Relaxed crystal structures

MoAl5 (R-3c), relaxed in PBE:
{"group": "R-3c", "cell": {"a": 4.951, "c": 26.293}, "sites": [["Mo", "6b", 0, 0, 0], ["Al", "12c", 0, 0, 0.1692], ["Al", "18e", 0.3459, 0, 0.25]]}

Mo3Al8 (C2/m), relaxed in PBE:
{"group": "C2/m", "cell": {"a": 9.229, "b": 3.654, "c": 10.082, "beta": 100.77}, "sites": [["Mo", "2a", 0, 0, 0], ["Mo", "4i", 0.9055, 0, 0.3407], ["Al", "4i", 0.7277, 0, 0.0901], ["Al", "4i", 0.4604, 0, 0.1792], ["Al", "4i", 0.1865, 0, 0.2778], ["Al", "4i", 0.6318, 0, 0.4582]]}

MoAl (Pm-3m), relaxed in PBE:
{"group": "Pm-3m", "cell": {"a": 3.126}, "sites": [["Mo", "1a", 0, 0, 0], ["Al", "1b", 0.5, 0.5, 0.5]]}

MoAl (P4/nmm), relaxed in PBE:
{"group": "P4/nmm", "origin": 2, "cell": {"a": 3.234, "c": 5.902}, "sites": [["Mo", "2c", 0.25, 0.25, 0.1165], ["Al", "2c", 0.25, 0.25, 0.627]]}

Mo2Al3Si (C2), relaxed in PBE:
{"group": "C2", "cell": {"a": 4.882, "b": 8.294, "c": 5.03, "beta": 118.57}, "sites": [["Mo", "2a", 0, 0, 0], ["Mo", "2b", 0, 0.7622, 0.5], ["Si", "2a", 0, 0.3323, 0], ["Al", "2a", 0, 0.6636, 0], ["Al", "2b", 0, 0.0955, 0.5], ["Al", "2b", 0, 0.4264, 0.5]]}

MoReAl2 (P4mm), relaxed in PBE:
{"group": "P4mm", "cell": {"a": 3.157, "c": 5.969}, "sites": [["Mo", "1a", 0, 0, 0], ["Re", "1b", 0.5, 0.5, 0.2492], ["Al", "1a", 0, 0, 0.4904], ["Al", "1b", 0.5, 0.5, 0.748]]}

MoOsAl2 (P4mm), relaxed in PBE:
{"group": "P4mm", "cell": {"a": 3.09, "c": 6.099}, "sites": [["Mo", "1a", 0, 0, 0], ["Os", "1b", 0.5, 0.5, 0.2726], ["Al", "1a", 0, 0, 0.4964], ["Al", "1b", 0.5, 0.5, 0.7535]]}

MoIrAl2 (P4/nmm), relaxed in PBE:
{"group": "P4/nmm", "origin": 2, "cell": {"a": 3.183, "c": 11.595}, "sites": [["Mo", "2c", 0.25, 0.25, 0.0586], ["Al", "2c", 0.25, 0.25, 0.8064], ["Ir", "2c", 0.25, 0.25, 0.3257], ["Al", "2c", 0.25, 0.25, 0.5652]]}

MoIr3Al4 (Im-3m), relaxed in PBE:
{"group": "Im-3m", "cell": {"a": 6.084}, "sites": [["Mo", "2a", 0, 0, 0], ["Ir", "6b", 0, 0.5, 0.5], ["Al", "8c", 0.25, 0.25, 0.25]]}

MoRe3Al4 (P4mm), relaxed in PBE:
{"group": "P4mm", "cell": {"a": 4.415, "c": 5.996}, "sites": [["Mo", "1a", 0, 0, 0], ["Re", "1b", 0.5, 0.5, -0.007], ["Re", "2c", 0.5, 0, 0.2559], ["Al", "1a", 0, 0, 0.4934], ["Al", "1b", 0.5, 0.5, 0.4952], ["Al", "2c", 0.5, 0, 0.7526]]}

W3MoAl4 (P4mm), relaxed in PBE:
{"group": "P4mm", "cell": {"a": 4.615, "c": 5.845}, "sites": [["Mo", "1a", 0, 0, 0], ["W", "1b", 0.5, 0.5, 0.0002], ["W", "2c", 0.5, 0, 0.235], ["Al", "1a", 0, 0, 0.4932], ["Al", "1b", 0.5, 0.5, 0.4946], ["Al", "2c", 0.5, 0, 0.7427]]}

MoRe4Al5 (P4/n), relaxed in PBE:
{"group": "P4/n", "origin": 2, "cell": {"a": 6.968, "c": 5.998}, "sites": [["Mo", "2c", 0.25, 0.25, 0.1262], ["Re", "8g", 0.6504, 0.4492, 0.1318], ["Al", "2c", 0.25, 0.25, 0.6296], ["Al", "8g", 0.6506, 0.4505, 0.6289]]}
